Relaxed structures: R-3m RbLaO2(0001) on P-3m1 Nd2O3(0001)

2 cells of RbLaO2(0001) on 2 of Nd2O3(0001), with [11-20] along [11-20]; the film is strained by +3.2% and +3.2% in the plane and −2.3% along its normal. The learned potential PET-MAD placed the film on the substrate, for up to three pairs of terminations. DFT then relaxed up to 6 Å on each side of the interface, with the rest of the substrate held and the rest of the film rigid, and the same atoms of each slab alone.

The interface (6 La, 16 Nd, 36 O and 6 Rb atoms), relaxed in r2SCAN+rVV10:
64
Lattice="3.8412 0 0 0 6.6531 0 0 0 57.6" pbc="T T F"
O 3.841 2.216 6.858
O 1.92 5.543 6.858
Nd 1.919 1.106 7.54
Nd 3.84 4.432 7.54
O 0.003 0.006 9.109
O 1.924 3.333 9.109
Nd 3.839 2.217 10.642
Nd 1.919 5.543 10.642
O 1.922 1.11 11.337
O 0.002 4.436 11.337
O 0 2.218 13.147
O 1.921 5.544 13.147
Nd 1.921 1.109 13.79
Nd 0 4.435 13.79
O 0 0 15.267
O 1.921 3.327 15.267
Nd 0 2.218 16.744
Nd 1.921 5.544 16.744
O 1.921 1.109 17.387
O 0 4.435 17.387
O 0 2.218 19.131
O 1.921 5.544 19.131
Nd 1.921 1.109 19.773
Nd 0 4.435 19.773
O 0 0 21.251
O 1.921 3.327 21.251
Nd 0 2.218 22.728
Nd 1.921 5.544 22.728
O 1.921 1.109 23.37
O 0 4.435 23.37
O 0 2.212 25.142
O 1.921 5.548 25.108
Nd 1.921 1.096 25.767
Nd 0 4.447 25.774
O 1.921 3.362 27.253
O 0.002 6.618 27.258
Nd 0.002 2.218 28.709
Nd 1.921 5.542 28.816
O 1.922 1.133 29.358
O 0.001 4.405 29.452
Rb 1.934 3.127 32.172
O 0.013 1.996 33.813
O 1.933 5.092 34.025
La 1.932 0.715 34.934
La 0.012 4.079 35.147
O 0.013 6.362 36.14
O 1.933 2.893 36.223
Rb 0.013 1.845 38.215
Rb 1.934 5.172 38.215
O 1.933 0.736 40.245
O 0.013 4.063 40.245
La 1.934 2.954 41.384
La 0.013 6.281 41.384
O 0.014 1.844 42.524
O 1.935 5.171 42.524
Rb 1.934 0.737 44.553
Rb 0.013 4.063 44.553
O 1.936 3.002 46.515
O 0.019 6.2 46.591
La 0.016 1.831 47.611
La 1.932 5.189 47.816
O 1.942 0.804 48.717
O 0.021 3.923 48.916
Rb 1.945 2.75 50.64

The strained slab of R-3m RbLaO2(0001) alone (6 La, 12 O and 6 Rb atoms), relaxed in r2SCAN+rVV10:
24
Lattice="3.8412 0 0 0 6.6531 0 0 0 32" pbc="T T F"
Rb 1.936 3.146 6.787
O 0.016 2.011 8.428
O 1.936 5.092 8.65
La 1.935 0.722 9.556
La 0.015 4.082 9.77
O 1.937 2.893 10.846
O 0.016 6.373 10.759
Rb 0.02 1.853 12.83
Rb 1.94 5.18 12.83
O 1.94 0.744 14.859
O 0.019 4.071 14.859
La 1.94 2.962 15.999
La 0.02 6.288 15.999
O 0.021 1.852 17.139
O 1.941 5.178 17.139
Rb 1.94 0.744 19.168
Rb 0.02 4.071 19.168
O 1.943 3.009 21.13
O 0.026 6.207 21.206
La 0.023 1.839 22.226
La 1.938 5.196 22.431
O 1.948 0.811 23.331
O 0.027 3.931 23.531
Rb 1.952 2.757 25.255
